Relaxed structures: Na2Li2SrP2

In Na2Li2SrP2, every Sr atom was replaced by Ca or Ba. Each began in the structure of Na2Li2SrP2, and the atoms and the lattice relaxed within its symmetry.

Na2Li2SrP2 (R-3m), relaxed in SG4 (VASP):
{"group": "R-3m", "cell": {"a": 4.426, "c": 25.349}, "sites": [["Li", "6c", 0, 0, 0.4132], ["Na", "6c", 0, 0, 0.1354], ["P", "6c", 0, 0, 0.2566], ["Sr", "3a", 0, 0, 0]]}

Na2Li2SrP2 (R-3m), relaxed in WC (SIESTA):
{"group": "R-3m", "cell": {"a": 4.459, "c": 25.373}, "sites": [["Li", "6c", 0, 0, 0.4128], ["Na", "6c", 0, 0, 0.1353], ["P", "6c", 0, 0, 0.2568], ["Sr", "3a", 0, 0, 0]]}

Na2Li2CaP2 (R-3m), relaxed in SG4 (VASP):
{"group": "R-3m", "cell": {"a": 4.377, "c": 24.269}, "sites": [["Ca", "3a", 0, 0, 0], ["Li", "6c", 0, 0, 0.4027], ["Na", "6c", 0, 0, 0.1342], ["P", "6c", 0, 0, 0.2621]]}

Na2Li2CaP2 (R-3m), relaxed in r2SCAN+D3(BJ)-ATM (our DFT code):
{"group": "R-3m", "cell": {"a": 4.365, "c": 24.256}, "sites": [["Ca", "3a", 0, 0, 0], ["Li", "6c", 0, 0, 0.4047], ["Na", "6c", 0, 0, 0.1345], ["P", "6c", 0, 0, 0.2601]]}

Na2Li2CaP2 (R-3m), relaxed in HSE06 (our DFT code):
{"group": "R-3m", "cell": {"a": 4.38, "c": 24.602}, "sites": [["Ca", "3a", 0, 0, 0], ["Li", "6c", 0, 0, 0.405], ["Na", "6c", 0, 0, 0.134], ["P", "6c", 0, 0, 0.2602]]}

Na2Li2CaP2 (R-3m), relaxed in WC (SIESTA):
{"group": "R-3m", "cell": {"a": 4.413, "c": 24.261}, "sites": [["Ca", "3a", 0, 0, 0], ["Li", "6c", 0, 0, 0.4014], ["Na", "6c", 0, 0, 0.134], ["P", "6c", 0, 0, 0.2623]]}

Na2Li2BaP2 (R-3m), relaxed in SG4 (VASP):
{"group": "R-3m", "cell": {"a": 4.495, "c": 26.169}, "sites": [["Ba", "3a", 0, 0, 0], ["Li", "6c", 0, 0, 0.4196], ["Na", "6c", 0, 0, 0.1363], ["P", "6c", 0, 0, 0.2525]]}

Na2Li2BaP2 (R-3m), relaxed in r2SCAN+D3(BJ)-ATM (our DFT code):
{"group": "R-3m", "cell": {"a": 4.499, "c": 26.251}, "sites": [["Ba", "3a", 0, 0, 0], ["Li", "6c", 0, 0, 0.4209], ["Na", "6c", 0, 0, 0.1364], ["P", "6c", 0, 0, 0.2506]]}

Na2Li2BaP2 (R-3m), relaxed in HSE06 (our DFT code):
{"group": "R-3m", "cell": {"a": 4.512, "c": 26.458}, "sites": [["Ba", "3a", 0, 0, 0], ["Li", "6c", 0, 0, 0.4202], ["Na", "6c", 0, 0, 0.1361], ["P", "6c", 0, 0, 0.2512]]}

Na2Li2BaP2 (R-3m), relaxed in WC (SIESTA):
{"group": "R-3m", "cell": {"a": 4.534, "c": 26.249}, "sites": [["Ba", "3a", 0, 0, 0], ["Li", "6c", 0, 0, 0.4197], ["Na", "6c", 0, 0, 0.1363], ["P", "6c", 0, 0, 0.2524]]}

Na2Li2CaP2 (R-3m), held on the lattice of Na2Li2SrP2, relaxed in r2SCAN (our DFT code):
{"group": "R-3m", "cell": {"a": 4.449, "c": 25.549}, "sites": [["Ca", "3a", 0, 0, 0], ["Li", "6c", 0, 0, 0.4045], ["Na", "6c", 0, 0, 0.1317], ["P", "6c", 0, 0, 0.2609]]}

Na2Li2CaP2 (R-3m), held on the lattice of Na2Li2SrP2, relaxed in SG4 (VASP):
{"group": "R-3m", "cell": {"a": 4.426, "c": 25.347}, "sites": [["Ca", "3a", 0, 0, 0], ["Li", "6c", 0, 0, 0.4022], ["Na", "6c", 0, 0, 0.1314], ["P", "6c", 0, 0, 0.2631]]}

Na2Li2CaP2 (R-3m), held on the lattice of Na2Li2SrP2, relaxed in r2SCAN+D3(BJ)-ATM (our DFT code):
{"group": "R-3m", "cell": {"a": 4.423, "c": 25.307}, "sites": [["Ca", "3a", 0, 0, 0], ["Li", "6c", 0, 0, 0.4048], ["Na", "6c", 0, 0, 0.1324], ["P", "6c", 0, 0, 0.2606]]}

Na2Li2CaP2 (R-3m), held on the lattice of Na2Li2SrP2, relaxed in HSE06 (our DFT code):
{"group": "R-3m", "cell": {"a": 4.437, "c": 25.573}, "sites": [["Ca", "3a", 0, 0, 0], ["Li", "6c", 0, 0, 0.4045], ["Na", "6c", 0, 0, 0.1316], ["P", "6c", 0, 0, 0.2611]]}

Na2Li2CaP2 (R-3m), held on the lattice of Na2Li2SrP2, relaxed in WC (SIESTA):
{"group": "R-3m", "cell": {"a": 4.459, "c": 25.371}, "sites": [["Ca", "3a", 0, 0, 0], ["Li", "6c", 0, 0, 0.4013], ["Na", "6c", 0, 0, 0.1314], ["P", "6c", 0, 0, 0.2632]]}
